Relaxed structures from a DFT study of the (20-23)[1-210] symmetric tilt grain boundary in hcp Ru

They can include metastable forms and reference structures, such as a clean host or a free molecule. Learned potentials proposed many of the starting structures, and made any amorphous part.

One form of the boundary (Ru56), relaxed in r2SCAN:
{"group": "Cmc2_1", "cell": {"a": 2.704, "b": 22.093, "c": 25.795}, "sites": [["Ru", "4a", 0, 0.0481, 0.0906], ["Ru", "4a", 0, 0.0587, 0.344], ["Ru", "4a", 0, 0.0604, 0.8355], ["Ru", "4a", 0, 0.0702, 0.5902], ["Ru", "4a", 0, 0.075, 0.982], ["Ru", "4a", 0, 0.0765, 0.1967], ["Ru", "4a", 0, 0.0881, 0.735], ["Ru", "4a", 0, 0.0887, 0.4453], ["Ru", "4a", 0, 0.1942, 0.2096], ["Ru", "4a", 0, 0.1964, 0.9734], ["Ru", "4a", 0, 0.2067, 0.4485], ["Ru", "4a", 0, 0.2075, 0.7275], ["Ru", "4a", 0, 0.2239, 0.877], ["Ru", "4a", 0, 0.224, 0.304], ["Ru", "4a", 0, 0.2406, 0.5452], ["Ru", "4a", 0, 0.2581, 0.1277], ["Ru", "4a", 0, 0.343, 0.3052], ["Ru", "4a", 0, 0.344, 0.8731], ["Ru", "4a", 0, 0.3521, 0.6351], ["Ru", "4a", 0, 0.3586, 0.023], ["Ru", "4a", 0, 0.3592, 0.5435], ["Ru", "4a", 0, 0.3623, 0.1594], ["Ru", "4a", 0, 0.3733, 0.4051], ["Ru", "4a", 0, 0.3738, 0.7743], ["Ru", "4a", 0, 0.4804, 0.0149], ["Ru", "4a", 0, 0.4825, 0.1649], ["Ru", "4a", 0, 0.4928, 0.7662], ["Ru", "4a", 0, 0.4937, 0.4129]]}

One form of the boundary (Ru56), relaxed in r2SCAN:
{"group": "Cmc2_1", "cell": {"a": 2.704, "b": 22.093, "c": 25.794}, "sites": [["Ru", "4a", 0, 0.0065, 0.4623], ["Ru", "4a", 0, 0.0071, 0.1091], ["Ru", "4a", 0, 0.0176, 0.7104], ["Ru", "4a", 0, 0.0195, 0.8604], ["Ru", "4a", 0, 0.126, 0.101], ["Ru", "4a", 0, 0.1268, 0.4702], ["Ru", "4a", 0, 0.1378, 0.7159], ["Ru", "4a", 0, 0.1409, 0.3317], ["Ru", "4a", 0, 0.1413, 0.8523], ["Ru", "4a", 0, 0.1478, 0.2401], ["Ru", "4a", 0, 0.1559, 0.0022], ["Ru", "4a", 0, 0.1572, 0.5701], ["Ru", "4a", 0, 0.2421, 0.7476], ["Ru", "4a", 0, 0.2596, 0.3301], ["Ru", "4a", 0, 0.276, 0.9983], ["Ru", "4a", 0, 0.2761, 0.5713], ["Ru", "4a", 0, 0.2924, 0.1478], ["Ru", "4a", 0, 0.2934, 0.4268], ["Ru", "4a", 0, 0.3034, 0.9018], ["Ru", "4a", 0, 0.3059, 0.6656], ["Ru", "4a", 0, 0.4114, 0.43], ["Ru", "4a", 0, 0.4118, 0.1404], ["Ru", "4a", 0, 0.4236, 0.6786], ["Ru", "4a", 0, 0.4248, 0.8932], ["Ru", "4a", 0, 0.4298, 0.2852], ["Ru", "4a", 0, 0.4395, 0.0398], ["Ru", "4a", 0, 0.4414, 0.5313], ["Ru", "4a", 0, 0.4519, 0.7846]]}

One form of the boundary (Ru56), relaxed in r2SCAN:
{"group": "Cmc2_1", "cell": {"a": 2.704, "b": 22.093, "c": 25.794}, "sites": [["Ru", "4a", 0, 0.0065, 0.427], ["Ru", "4a", 0, 0.0071, 0.0737], ["Ru", "4a", 0, 0.0176, 0.675], ["Ru", "4a", 0, 0.0195, 0.825], ["Ru", "4a", 0, 0.126, 0.0657], ["Ru", "4a", 0, 0.1268, 0.4348], ["Ru", "4a", 0, 0.1378, 0.6806], ["Ru", "4a", 0, 0.141, 0.2964], ["Ru", "4a", 0, 0.1413, 0.817], ["Ru", "4a", 0, 0.1478, 0.2047], ["Ru", "4a", 0, 0.1559, 0.9668], ["Ru", "4a", 0, 0.1572, 0.5347], ["Ru", "4a", 0, 0.2421, 0.7122], ["Ru", "4a", 0, 0.2596, 0.2947], ["Ru", "4a", 0, 0.276, 0.9629], ["Ru", "4a", 0, 0.2761, 0.5359], ["Ru", "4a", 0, 0.2924, 0.1124], ["Ru", "4a", 0, 0.2934, 0.3914], ["Ru", "4a", 0, 0.3034, 0.8664], ["Ru", "4a", 0, 0.3059, 0.6303], ["Ru", "4a", 0, 0.4114, 0.3946], ["Ru", "4a", 0, 0.4118, 0.105], ["Ru", "4a", 0, 0.4236, 0.6432], ["Ru", "4a", 0, 0.4248, 0.8579], ["Ru", "4a", 0, 0.4298, 0.2498], ["Ru", "4a", 0, 0.4395, 0.0045], ["Ru", "4a", 0, 0.4414, 0.4959], ["Ru", "4a", 0, 0.4519, 0.7493]]}

One form of the boundary (Ru56), relaxed in r2SCAN:
{"group": "Cmcm", "cell": {"a": 2.704, "b": 22.093, "c": 25.844}, "sites": [["Ru", "4c", 0, 0.044, 0.25], ["Ru", "4c", 0, 0.0738, 0.75], ["Ru", "8f", 0, 0.0595, 0.5032], ["Ru", "8f", 0, 0.0742, 0.1428], ["Ru", "8f", 0, 0.089, 0.6038], ["Ru", "8f", 0, 0.1967, 0.135], ["Ru", "8f", 0, 0.2065, 0.6066], ["Ru", "8f", 0, 0.2239, 0.0373], ["Ru", "8f", 0, 0.2389, 0.706], ["Ru", "8f", 0, 0.3439, 0.0323], ["Ru", "8f", 0, 0.3587, 0.18], ["Ru", "8f", 0, 0.3597, 0.7045], ["Ru", "8f", 0, 0.3735, 0.5665], ["Ru", "8f", 0, 0.4788, 0.175], ["Ru", "8f", 0, 0.4937, 0.5734]]}

One form of the boundary (Ru60), relaxed in r2SCAN:
60
Lattice="2.7041 0 0 -1.3521 11.0466 0 0 0 27.6784" pbc="T T T"
Ru 0.676 1.136 0.852
Ru -0.676 9.579 0.979
Ru 0.676 7.441 1.686
Ru 0.676 4.803 1.802
Ru 2.028 2.754 2.544
Ru 2.028 -0.001 2.861
Ru -0.676 6.211 3.546
Ru -0.676 8.887 3.535
Ru 0.676 3.942 4.482
Ru 2.028 1.619 4.79
Ru 0.676 6.304 5.724
Ru 0.676 8.974 5.675
Ru 0.676 0.026 6.463
Ru 0.676 2.629 6.749
Ru 2.028 4.801 7.304
Ru -0.676 7.499 7.557
Ru 0.676 9.596 8.312
Ru 2.028 1.16 8.457
Ru 0.676 3.29 9.241
Ru 0.676 5.935 9.324
Ru -0.676 8.079 10.1
Ru -0.676 10.714 10.278
Ru 2.028 1.803 11.022
Ru 2.028 4.453 11.161
Ru 0.676 6.598 11.898
Ru 0.676 9.242 12.076
Ru 0.676 0.319 12.858
Ru 0.676 2.95 12.981
Ru 2.028 5.099 13.699
Ru -0.676 7.763 13.826
Ru 0.676 9.911 14.691
Ru 2.028 1.467 14.819
Ru 0.676 3.605 15.525
Ru 0.676 6.244 15.641
Ru -0.676 8.293 16.383
Ru 0.676 0.001 16.7
Ru 2.028 2.16 17.375
Ru 2.028 4.835 17.385
Ru 0.676 7.105 18.322
Ru -0.676 9.427 18.629
Ru 0.676 2.073 19.514
Ru 0.676 4.743 19.563
Ru 0.676 11.021 20.302
Ru 0.676 8.417 20.588
Ru -0.676 6.246 21.143
Ru 2.028 3.548 21.397
Ru 0.676 1.45 22.151
Ru -0.676 9.886 22.297
Ru 0.676 7.757 23.08
Ru 0.676 5.111 23.163
Ru 2.028 2.968 23.94
Ru 2.028 0.332 24.117
Ru -0.676 9.244 24.861
Ru -0.676 6.594 25
Ru 0.676 4.448 25.738
Ru 0.676 1.805 25.916
Ru 0.676 10.727 26.697
Ru 0.676 8.096 26.82
Ru -0.676 5.947 27.538
Ru 2.028 3.284 27.665

The cleaved cell (Ru56, net moment 1.7 μB), relaxed in r2SCAN:
56
Lattice="2.7041 0 0 -1.3521 11.0466 0 0 0 38.8442" pbc="T T F"
Ru 0.677 3.894 7.134
Ru 0.677 6.552 7.278
Ru -0.675 8.654 7.944
Ru 0.677 0.272 8.155
Ru 2.029 2.426 8.775
Ru 2.029 5.058 8.951
Ru 0.677 7.22 9.704
Ru 0.677 9.864 9.858
Ru 0.677 0.91 10.624
Ru 0.677 3.56 10.784
Ru -0.675 5.688 11.529
Ru -0.675 8.33 11.685
Ru 0.677 10.486 12.431
Ru 2.029 2.077 12.573
Ru 0.677 4.218 13.348
Ru 0.677 6.852 13.49
Ru -0.675 8.98 14.242
Ru 0.677 0.57 14.369
Ru 2.029 2.727 15.122
Ru 2.029 5.395 15.318
Ru 0.677 7.499 16.088
Ru 0.677 10.096 16.165
Ru 0.677 1.182 16.896
Ru 0.677 3.886 17.098
Ru -0.675 6 17.936
Ru -0.675 8.648 18.062
Ru 2.029 2.428 18.698
Ru 0.677 10.806 18.736
Ru 0.677 4.558 19.864
Ru 0.677 7.159 19.869
Ru 2.029 2.418 21.049
Ru 0.677 10.802 21.009
Ru -0.675 8.644 21.68
Ru -0.675 5.992 21.805
Ru 0.677 3.887 22.634
Ru 0.677 1.174 22.851
Ru 0.677 7.491 23.649
Ru 0.677 10.082 23.577
Ru 2.029 5.381 24.426
Ru 2.029 2.711 24.614
Ru 0.677 0.567 25.381
Ru -0.675 8.973 25.495
Ru 0.677 6.836 26.252
Ru 0.677 4.216 26.387
Ru 2.029 2.06 27.15
Ru 0.677 10.439 27.326
Ru -0.675 8.313 28.058
Ru -0.675 5.676 28.206
Ru 0.677 3.582 28.969
Ru 0.677 0.937 29.132
Ru 0.677 9.811 29.901
Ru 0.677 7.181 30.068
Ru 2.029 5.033 30.677
Ru 2.029 2.37 30.885
Ru 0.677 0.265 31.558
Ru -0.675 8.644 31.71

The cleaved cell (Ru56, net moment 0.6 μB), relaxed in r2SCAN:
56
Lattice="2.7041 0 0 -1.3521 11.0466 0 0 0 38.8442" pbc="T T F"
Ru 0.677 3.842 6.817
Ru -0.675 8.654 7.623
Ru 0.677 0.263 7.784
Ru 2.029 2.382 8.355
Ru 2.029 5.056 8.55
Ru 0.677 7.206 9.281
Ru 0.677 9.823 9.431
Ru 0.677 0.906 10.25
Ru 0.677 3.583 10.356
Ru -0.675 5.678 11.133
Ru -0.675 8.311 11.272
Ru 0.677 10.449 12.008
Ru 2.029 2.067 12.169
Ru 0.677 4.216 12.94
Ru 0.677 6.844 13.083
Ru -0.675 8.967 13.835
Ru 0.677 0.57 13.958
Ru 2.029 2.72 14.714
Ru 2.029 5.385 14.907
Ru 0.677 7.492 15.69
Ru 0.677 10.087 15.754
Ru 0.677 1.175 16.484
Ru 0.677 3.886 16.692
Ru -0.675 5.996 17.528
Ru -0.675 8.646 17.656
Ru 2.029 2.422 18.283
Ru 0.677 10.804 18.325
Ru 0.677 4.557 19.475
Ru 0.677 7.16 19.463
Ru 2.029 2.431 20.636
Ru 0.677 10.817 20.598
Ru -0.675 8.653 21.272
Ru -0.675 6.003 21.398
Ru 0.677 3.894 22.234
Ru 0.677 1.189 22.444
Ru 0.677 7.502 23.249
Ru 0.677 10.096 23.166
Ru 2.029 5.397 24.017
Ru 2.029 2.722 24.211
Ru 0.677 0.576 24.968
Ru -0.675 8.986 25.09
Ru 0.677 6.846 25.846
Ru 0.677 4.226 25.986
Ru 2.029 2.082 26.756
Ru 0.677 10.478 26.9
Ru -0.675 8.33 27.647
Ru -0.675 5.687 27.808
Ru 0.677 3.569 28.546
Ru 0.677 0.932 28.745
Ru 0.677 9.838 29.477
Ru 0.677 7.18 29.631
Ru 2.029 5.066 30.382
Ru 2.029 2.401 30.475
Ru 0.677 0.267 31.168
Ru -0.675 8.626 31.367
Ru 0.677 6.539 32.027
